Relaxed structures: Fd-3m YRh2(110) on Cc Cu2SnS3(010)

2 cells of YRh2(110) on 2 of Cu2SnS3(010), with [001] along [101]; the film is strained by +2.4% and +2.0% in the plane and −2.0% along its normal. The learned potential PET-MAD placed the film on the substrate, for up to three pairs of terminations. DFT then relaxed up to 6 Å on each side of the interface, with the rest of the substrate held and the rest of the film rigid, and the same atoms of each slab alone.

The interface (32 Cu, 40 Rh, 48 S, 16 Sn and 20 Y atoms), relaxed in r2SCAN+rVV10:
156
Lattice="-4.3878 6.2501 0 -8.8374 -6.2501 0 0 0 50.4" pbc="T T F"
S -7.597 -0.4 7.103
S -0.985 -0.4 7.103
Cu -9.453 -0.398 8.089
Cu -2.84 -0.398 8.089
Sn -8.854 -6.187 9.183
Sn -6.629 0.063 9.183
S -8.769 -3.705 9.335
S -6.544 2.545 9.335
S -10.976 -0.795 9.502
S -4.363 -0.795 9.502
Cu -10.746 -2.948 9.991
Cu -8.521 3.302 9.991
S -7.689 -0.648 11.399
S -1.076 -0.648 11.399
Cu -9.883 -0.013 11.356
Cu -3.27 -0.013 11.356
S -9.787 2.267 11.443
S -3.174 2.267 11.443
Sn -7.655 -3.153 11.462
Sn -5.431 3.097 11.462
S -11.055 -0.787 13.143
S -4.442 -0.787 13.143
Cu -8.784 -6.192 13.287
Cu -10.978 -3.067 13.258
Cu -4.365 -3.067 13.258
Cu -6.559 0.058 13.287
S -8.861 -3.912 13.402
S -6.636 2.338 13.402
S -5.551 -3.786 15.105
Sn -9.836 -0.037 15.07
Sn -3.223 -0.037 15.07
S -3.326 2.465 15.105
Cu -7.748 -3.054 15.204
S -7.548 -0.773 15.166
Cu -5.523 3.196 15.204
S -5.324 5.477 15.166
Cu -8.861 -6.179 17.074
S -8.661 -3.898 17.112
Cu -6.636 0.071 17.074
S -6.436 2.352 17.112
Sn -10.948 -3.162 17.209
S -11.052 -0.66 17.173
S -4.439 -0.661 17.173
Sn -8.724 3.088 17.209
S -7.748 -0.787 18.876
S -1.136 -0.787 18.876
Cu -7.671 -3.067 18.991
Cu -9.865 0.058 19.02
Cu -3.253 0.058 19.02
Cu -5.447 3.183 18.991
S -5.554 -3.912 19.135
S -3.33 2.338 19.135
S -8.858 -3.785 20.838
Sn -13.142 -0.037 20.803
Sn -6.53 -0.037 20.803
S -6.633 2.465 20.838
Cu -11.054 -3.054 20.937
Cu -4.442 -3.054 20.937
S -10.855 -0.773 20.899
S -4.242 -0.773 20.899
Cu -9.942 0.071 22.807
Cu -3.33 0.071 22.807
S -9.742 2.352 22.845
S -3.13 2.352 22.845
Sn -7.642 -3.162 22.941
S -7.745 -0.661 22.906
S -1.133 -0.66 22.906
Sn -5.417 3.088 22.941
S -11.055 -0.787 24.609
S -4.442 -0.787 24.609
Cu -10.978 -3.067 24.724
Cu -4.365 -3.067 24.724
Cu -8.784 -6.192 24.753
S -8.92 -3.936 24.827
Cu -6.559 0.058 24.753
S -6.646 2.342 24.853
S -5.638 -3.753 26.437
Cu -7.778 -2.926 26.461
S -3.273 2.359 26.545
Cu -5.389 3.191 26.546
Sn -9.898 0.037 26.601
S -7.555 -0.703 26.673
S -1.083 -0.731 26.746
Sn -3.565 -0.198 26.8
S -7.026 2.493 28.327
Cu -8.829 -5.921 28.416
Sn -4.743 -2.37 28.446
S -8.339 -3.752 28.509
S -11.236 -0.899 28.503
Cu -6.498 0.115 28.478
Sn -2.366 2.765 28.835
Cu -5.686 4.33 28.769
S -4.567 0.905 29.541
Cu -6.718 -3.209 29.925
Rh -9.366 -3.906 30.591
Rh -5.213 -1.03 30.61
S -9.152 0.696 30.901
Y -6.697 1.982 30.937
S -4.968 4.288 30.872
Y -11.103 -1.241 31.275
Y -3.225 1.439 31.804
Rh -4.982 -3.271 31.895
Rh -2.818 -1.596 31.934
Y -7.678 -1.461 31.914
Rh -7.218 -4.694 31.983
Rh -0.568 0.07 31.968
Rh -4.872 3.714 33.123
Rh -9.373 -3.852 33.193
Rh -4.965 -0.903 33.201
Rh -9.382 0.588 33.251
Y -7.593 2.92 34.276
Y -6.544 -3.297 34.424
Y -12.094 -0.155 34.378
Y -2.162 -0.177 34.438
Rh -4.894 1.403 34.429
Rh -7.135 -0.117 34.538
Rh -2.715 3.014 34.46
Rh -9.36 -1.673 34.572
Rh -9.359 -4.099 35.725
Rh -4.913 -0.978 35.72
Rh -9.342 0.69 35.814
Rh -4.943 3.792 35.751
Rh -7.164 -4.816 37.04
Rh -4.952 -3.255 37.04
Y -10.998 -1.707 37.041
Y -7.714 -1.673 37.041
Rh -2.746 -1.691 37.04
Rh -0.534 -0.129 37.04
Y -6.579 1.418 37.041
Y -3.296 1.452 37.041
Rh -9.38 -4.015 38.293
Rh -4.961 -0.89 38.293
Rh -9.353 0.655 38.418
Rh -4.934 3.78 38.418
Y -6.593 -3.278 39.592
Y -2.174 -0.153 39.592
Y -12.108 -0.13 39.598
Y -7.689 2.995 39.598
Rh -9.329 -1.708 39.673
Rh -7.148 -0.169 39.673
Rh -4.911 1.417 39.673
Rh -2.729 2.956 39.673
Rh -9.336 -4.068 40.827
Rh -4.917 -0.943 40.827
Rh -9.295 0.566 41.083
Rh -4.876 3.691 41.083
Rh -7.157 -4.845 42.039
Rh -4.942 -3.27 42.033
Rh -2.738 -1.72 42.039
Rh -0.523 -0.145 42.033
Y -11.001 -1.725 42.183
Y -6.582 1.399 42.183
Y -7.557 -1.912 42.366
Y -3.138 1.213 42.366
Rh -9.495 -3.856 43.308
Rh -5.077 -0.731 43.308

The strained slab of Fd-3m YRh2(110) alone (40 Rh and 20 Y atoms), relaxed in r2SCAN+rVV10:
60
Lattice="-4.3878 6.2501 0 -8.8374 -6.2501 0 0 0 25.6" pbc="T T F"
Rh -9.512 -3.814 6.509
Rh -5.093 -0.689 6.509
Y -7.568 -1.877 7.468
Y -3.148 1.248 7.467
Y -11.007 -1.696 7.645
Y -6.588 1.429 7.645
Rh -7.188 -4.792 7.818
Rh -4.96 -3.218 7.822
Rh -2.77 -1.667 7.818
Rh -0.542 -0.093 7.822
Rh -9.321 0.617 8.839
Rh -4.902 3.742 8.839
Rh -9.376 -4.012 9.013
Rh -4.958 -0.887 9.013
Y -6.596 -3.265 10.23
Rh -9.353 -1.677 10.21
Y -12.113 -0.108 10.209
Rh -7.156 -0.122 10.209
Y -2.177 -0.14 10.23
Rh -4.934 1.448 10.21
Y -7.695 3.018 10.209
Rh -2.737 3.003 10.209
Rh -9.362 -4.03 11.519
Rh -4.943 -0.905 11.519
Rh -9.353 0.664 11.501
Rh -4.934 3.789 11.501
Rh -7.172 -4.797 12.805
Rh -4.96 -3.235 12.806
Y -11.006 -1.688 12.806
Y -7.723 -1.654 12.807
Rh -2.754 -1.672 12.805
Rh -0.542 -0.11 12.806
Y -6.587 1.437 12.806
Y -3.304 1.471 12.807
Rh -9.388 -3.995 14.059
Rh -4.969 -0.87 14.059
Rh -9.361 0.674 14.184
Rh -4.942 3.799 14.184
Y -6.601 -3.259 15.358
Rh -9.338 -1.689 15.438
Rh -7.156 -0.15 15.438
Y -12.116 -0.111 15.364
Y -2.182 -0.134 15.358
Rh -4.919 1.436 15.438
Y -7.697 3.014 15.364
Rh -2.737 2.975 15.438
Rh -9.344 -4.049 16.593
Rh -4.925 -0.924 16.593
Rh -9.303 0.585 16.849
Rh -4.884 3.71 16.849
Rh -7.165 -4.825 17.804
Rh -4.95 -3.251 17.799
Rh -2.746 -1.7 17.804
Rh -0.531 -0.126 17.799
Y -11.008 -1.706 17.949
Y -6.59 1.419 17.949
Y -7.565 -1.893 18.131
Y -3.146 1.232 18.131
Rh -9.503 -3.837 19.074
Rh -5.085 -0.712 19.074

The interface (32 Cu, 40 Rh, 48 S, 16 Sn and 20 Y atoms), relaxed in r2SCAN+rVV10:
156
Lattice="-4.3878 6.2501 0 -8.8374 -6.2501 0 0 0 48" pbc="T T F"
S -10.974 -0.594 6.715
S -4.362 -0.594 6.715
S -8.677 -3.862 6.771
S -6.452 2.388 6.771
Cu -8.486 -5.966 7.447
Sn -10.728 -2.849 7.392
Sn -4.116 -2.849 7.392
Cu -6.261 0.284 7.447
Cu -7.728 -3.109 8.717
S -7.777 -0.799 8.686
S -1.165 -0.799 8.686
Cu -9.973 -0.039 8.71
Cu -3.36 -0.039 8.71
Cu -5.503 3.141 8.717
S -9.98 2.287 8.915
S -3.368 2.287 8.915
S -8.857 -3.797 10.639
Sn -13.149 -0.056 10.596
Sn -6.536 -0.056 10.596
S -6.633 2.453 10.639
Cu -11.063 -3.06 10.694
Cu -4.45 -3.06 10.694
S -10.859 -0.774 10.703
S -4.247 -0.774 10.703
Cu -9.942 0.071 12.6
Cu -3.33 0.071 12.6
S -9.742 2.352 12.638
S -3.13 2.352 12.638
Sn -7.642 -3.162 12.734
S -7.745 -0.661 12.699
S -1.133 -0.66 12.699
Sn -5.417 3.088 12.734
S -11.055 -0.787 14.402
S -4.442 -0.787 14.402
Cu -8.784 -6.192 14.545
Cu -10.978 -3.067 14.516
Cu -4.365 -3.067 14.516
Cu -6.559 0.058 14.545
S -8.861 -3.912 14.66
S -6.636 2.338 14.66
Sn -9.836 -0.037 16.328
Sn -3.223 -0.037 16.328
S -5.551 -3.786 16.363
S -7.548 -0.773 16.424
S -3.326 2.465 16.363
S -5.324 5.477 16.424
Cu -7.748 -3.054 16.462
Cu -5.523 3.196 16.462
Cu -8.861 -6.179 18.332
Cu -6.636 0.071 18.332
S -8.661 -3.898 18.37
S -11.052 -0.66 18.431
S -4.439 -0.661 18.431
S -6.436 2.352 18.37
Sn -10.948 -3.162 18.467
Sn -8.724 3.088 18.467
S -7.748 -0.787 20.134
S -1.136 -0.787 20.134
Cu -7.671 -3.067 20.249
Cu -5.447 3.183 20.249
Cu -9.865 0.058 20.278
Cu -3.253 0.058 20.278
S -5.554 -3.912 20.393
S -3.33 2.338 20.393
S -8.858 -3.785 22.096
Sn -13.142 -0.037 22.061
Sn -6.53 -0.037 22.061
S -6.633 2.465 22.096
Cu -11.054 -3.054 22.195
Cu -4.442 -3.054 22.195
S -10.855 -0.773 22.157
S -4.242 -0.773 22.157
Cu -9.939 0.21 23.981
S -3.199 2.28 23.993
S -7.838 -0.688 24.082
Cu -3.298 0.019 24.103
S -9.737 2.437 24.127
S -1.113 -0.647 24.173
Sn -7.683 -3.198 24.285
Sn -5.493 3.062 24.302
Cu -10.943 -3.114 25.728
S -11.052 -0.84 25.665
Cu -6.577 0.063 25.773
S -4.47 -0.717 25.881
Cu -4.539 -2.963 26.13
Cu -13.108 0 26.144
S -8.895 -3.933 26.297
S -6.888 2.252 26.255
S -7.31 -0.98 27.703
S -1.397 -0.821 27.682
S -3.139 2.387 27.667
S -5.782 -4.034 27.773
Sn -10.003 -0.572 27.822
Cu -5.425 2.7 27.864
Sn -4.157 0.179 28.23
Cu -8.318 -2.931 28.384
Rh -7.965 2.238 28.548
Rh -12.533 -0.919 28.645
Y -1.273 1.317 29.505
Y -5.723 -2.015 29.725
Rh -8.214 -0.204 29.808
Rh -3.812 2.915 29.932
Rh -10.405 -1.925 30.03
Y -6.612 4.267 29.952
Y -11.154 1.157 30.068
Rh -6.001 1.212 30.051
Rh -8.208 -2.762 31.115
Rh -3.747 0.376 31.069
Rh -8.307 1.958 31.197
Rh -3.842 5.127 31.244
Y -6.567 -0.392 32.437
Y -2.155 2.703 32.424
Rh -8.297 -5.045 32.511
Rh -6.025 -3.503 32.518
Rh -3.865 -1.929 32.453
Y -9.836 -0.454 32.47
Rh -1.608 -0.391 32.487
Y -5.435 2.701 32.48
Rh -3.805 0.427 33.737
Rh -8.172 1.954 33.719
Rh -3.757 5.069 33.74
Rh -8.23 -2.7 33.758
Y -5.461 -1.95 35.042
Rh -10.434 -1.934 35.041
Rh -8.222 -0.373 35.042
Y -10.984 1.209 35.042
Rh -6.015 1.191 35.041
Y -1.042 1.175 35.042
Rh -3.803 2.752 35.042
Y -6.565 4.334 35.042
Rh -8.231 1.992 36.294
Rh -3.812 5.117 36.294
Rh -8.235 -2.713 36.419
Rh -3.816 0.412 36.419
Y -9.862 -0.396 37.594
Y -6.571 -0.374 37.6
Y -5.443 2.729 37.594
Y -2.152 2.751 37.6
Rh -8.211 -5.076 37.674
Rh -6.029 -3.537 37.674
Rh -3.793 -1.951 37.674
Rh -1.611 -0.412 37.674
Rh -8.187 1.939 38.828
Rh -3.768 5.064 38.828
Rh -8.177 -2.802 39.085
Rh -3.758 0.323 39.085
Rh -10.426 -1.963 40.04
Rh -8.211 -0.388 40.035
Rh -6.008 1.162 40.04
Rh -3.793 2.737 40.035
Y -5.464 -1.969 40.185
Y -1.045 1.156 40.185
Y -10.826 0.97 40.367
Y -6.408 4.095 40.367
Rh -8.346 2.151 41.309
Rh -3.928 5.276 41.309

The interface (32 Cu, 40 Rh, 48 S, 16 Sn and 20 Y atoms), relaxed in r2SCAN+rVV10:
156
Lattice="-4.3878 6.2501 0 -8.8374 -6.2501 0 0 0 48" pbc="T T F"
S -7.597 -0.4 6.522
S -0.985 -0.4 6.522
Cu -9.453 -0.398 7.508
Cu -2.84 -0.398 7.508
Sn -8.854 -6.187 8.602
Sn -6.629 0.063 8.602
S -8.769 -3.705 8.755
S -6.544 2.545 8.755
S -10.976 -0.795 8.921
S -4.363 -0.795 8.921
Cu -10.746 -2.948 9.41
Cu -8.521 3.302 9.41
S -7.689 -0.648 10.818
S -1.076 -0.648 10.818
Cu -9.883 -0.013 10.775
Cu -3.27 -0.013 10.775
Sn -7.655 -3.153 10.881
S -9.787 2.267 10.862
S -3.174 2.267 10.862
Sn -5.431 3.097 10.881
S -11.055 -0.787 12.563
S -4.442 -0.787 12.563
Cu -8.784 -6.192 12.707
Cu -10.978 -3.067 12.677
Cu -4.365 -3.067 12.677
Cu -6.559 0.058 12.707
S -8.861 -3.912 12.821
S -6.636 2.338 12.821
S -5.551 -3.786 14.524
Sn -9.836 -0.037 14.489
Sn -3.223 -0.037 14.489
S -3.326 2.465 14.524
Cu -7.748 -3.054 14.623
S -7.548 -0.773 14.585
Cu -5.523 3.196 14.623
S -5.324 5.477 14.585
Cu -8.861 -6.179 16.493
S -8.661 -3.898 16.531
Cu -6.636 0.071 16.493
S -6.436 2.352 16.531
Sn -10.948 -3.162 16.628
S -11.052 -0.66 16.593
S -4.439 -0.661 16.593
Sn -8.724 3.088 16.628
S -7.748 -0.787 18.295
S -1.136 -0.787 18.295
Cu -7.671 -3.067 18.41
Cu -9.865 0.058 18.439
Cu -3.253 0.058 18.439
Cu -5.447 3.183 18.41
S -5.554 -3.912 18.554
S -3.33 2.338 18.554
Sn -13.142 -0.037 20.222
Sn -6.53 -0.037 20.222
S -8.858 -3.785 20.257
S -10.855 -0.773 20.318
S -4.242 -0.773 20.318
S -6.633 2.465 20.257
Cu -11.054 -3.054 20.356
Cu -4.442 -3.054 20.356
Cu -9.942 0.071 22.226
Cu -3.33 0.071 22.226
S -7.745 -0.661 22.325
S -1.133 -0.66 22.325
S -9.742 2.352 22.264
S -3.13 2.352 22.264
Sn -7.642 -3.162 22.36
Sn -5.417 3.088 22.36
S -11.055 -0.787 24.028
S -4.442 -0.787 24.028
Cu -10.978 -3.067 24.143
Cu -4.365 -3.067 24.143
Cu -8.784 -6.192 24.172
Cu -6.559 0.058 24.172
S -8.836 -3.906 24.296
S -6.653 2.329 24.263
S -3.204 2.463 25.928
Cu -5.321 3.254 25.919
S -5.435 5.5 25.946
S -5.452 -3.809 25.973
Sn -9.932 -0.034 26.014
Cu -7.622 -3.078 26.06
S -7.642 -0.78 26.219
Sn -3.439 -0.053 26.152
S -5.912 1.86 27.638
S -8.877 -3.845 27.873
S -11.382 -0.848 27.915
Cu -0.277 0.146 27.954
Sn -8.257 2.739 28.137
S -4.894 -1.208 28.451
Cu -7.018 -0.078 28.526
Sn -2.502 2.838 28.461
Cu -8.743 -1.935 29.062
Cu -4.445 0.977 29.133
S -10.402 1.875 29.231
S -5.936 4.907 29.19
Rh -10.574 -0.391 30.044
Rh -6.357 2.622 30.002
Rh -6.294 -2.107 30.088
Rh -1.907 0.812 30.058
Y -8.192 -4.275 30.803
Rh -10.69 -2.841 31.127
Y -3.606 -1.249 31.074
Rh -6.272 0.285 31.271
Y -4.385 4.835 31.261
Y -8.871 1.723 31.36
Rh -8.439 -1.273 31.459
Rh -4.005 1.814 31.464
Rh -6.211 -2.078 32.639
Rh -10.63 -0.525 32.646
Rh -1.742 1.071 32.625
Rh -6.194 2.697 32.621
Y -8.943 -2.891 33.81
Y -4.535 0.302 33.843
Rh -3.998 -2.823 33.908
Y -7.804 0.233 33.947
Rh -12.802 0.289 33.885
Rh -10.589 1.825 33.897
Y -3.383 3.386 33.926
Rh -6.171 4.976 33.899
Rh -6.205 -2.065 35.202
Rh -10.608 -0.5 35.202
Rh -1.786 1.06 35.202
Rh -6.19 2.625 35.202
Y -7.855 -4.426 36.499
Rh -10.615 -2.848 36.499
Rh -8.409 -1.284 36.498
Y -3.436 -1.3 36.499
Rh -6.197 0.277 36.499
Rh -3.99 1.841 36.498
Y -8.959 1.859 36.499
Y -4.54 4.984 36.499
Rh -6.207 -2.065 37.862
Rh -10.608 -0.506 37.859
Rh -1.789 1.061 37.862
Rh -6.189 2.619 37.859
Y -8.99 -2.803 38.99
Y -7.819 0.236 38.989
Y -4.571 0.322 38.99
Y -3.4 3.361 38.989
Rh -12.811 0.277 39.107
Rh -10.6 1.835 39.105
Rh -8.392 3.402 39.107
Rh -6.181 4.96 39.105
Rh -6.163 -2.137 40.491
Rh -10.65 -0.442 40.489
Rh -1.744 0.988 40.491
Rh -6.231 2.683 40.489
Rh -10.608 -2.854 41.412
Rh -8.405 -1.286 41.416
Rh -6.19 0.271 41.412
Rh -3.987 1.839 41.416
Y -7.935 -4.313 41.524
Y -3.516 -1.188 41.524
Y -8.872 1.744 41.523
Y -4.454 4.869 41.523

The strained slab of Fd-3m YRh2(110) alone (40 Rh and 20 Y atoms), relaxed in r2SCAN+rVV10:
60
Lattice="-4.3878 6.2501 0 -8.8374 -6.2501 0 0 0 25.6" pbc="T T F"
Rh -6.122 -2.149 7.09
Rh -10.68 -0.364 7.09
Rh -1.704 0.976 7.09
Rh -6.261 2.761 7.09
Y -7.91 -4.316 8.039
Y -3.491 -1.191 8.039
Y -8.894 1.802 8.04
Y -4.475 4.927 8.04
Rh -10.611 -2.819 8.36
Rh -8.402 -1.257 8.355
Rh -6.192 0.306 8.36
Rh -3.983 1.868 8.355
Rh -6.179 -2.067 9.597
Rh -10.625 -0.446 9.597
Rh -1.76 1.057 9.597
Rh -6.206 2.678 9.597
Y -8.961 -2.81 10.794
Y -7.841 0.296 10.794
Y -4.543 0.315 10.794
Y -3.422 3.421 10.794
Rh -8.417 -5.944 10.859
Rh -6.207 -4.382 10.858
Rh -3.998 -2.819 10.859
Rh -1.789 -1.257 10.858
Rh -6.199 -2.038 12.158
Rh -10.603 -0.474 12.158
Rh -1.78 1.087 12.158
Rh -6.184 2.651 12.158
Y -7.849 -4.399 13.455
Rh -10.61 -2.821 13.455
Rh -8.403 -1.258 13.454
Y -3.43 -1.274 13.455
Rh -6.191 0.304 13.455
Y -8.953 1.885 13.456
Rh -3.984 1.867 13.454
Y -4.535 5.01 13.456
Rh -6.202 -2.038 14.818
Rh -10.602 -0.479 14.815
Rh -1.783 1.087 14.818
Rh -6.184 2.646 14.815
Y -8.984 -2.776 15.946
Y -7.813 0.263 15.945
Y -4.565 0.349 15.946
Y -3.395 3.388 15.945
Rh -8.417 -5.947 16.063
Rh -6.206 -4.388 16.062
Rh -3.999 -2.822 16.063
Rh -1.788 -1.263 16.062
Rh -6.157 -2.11 17.447
Rh -10.644 -0.416 17.445
Rh -1.739 1.015 17.447
Rh -6.226 2.709 17.445
Rh -10.603 -2.827 18.368
Rh -8.4 -1.259 18.372
Rh -6.184 0.298 18.368
Rh -3.981 1.866 18.372
Y -7.929 -4.287 18.48
Y -3.511 -1.162 18.48
Y -8.867 1.77 18.479
Y -4.448 4.896 18.479
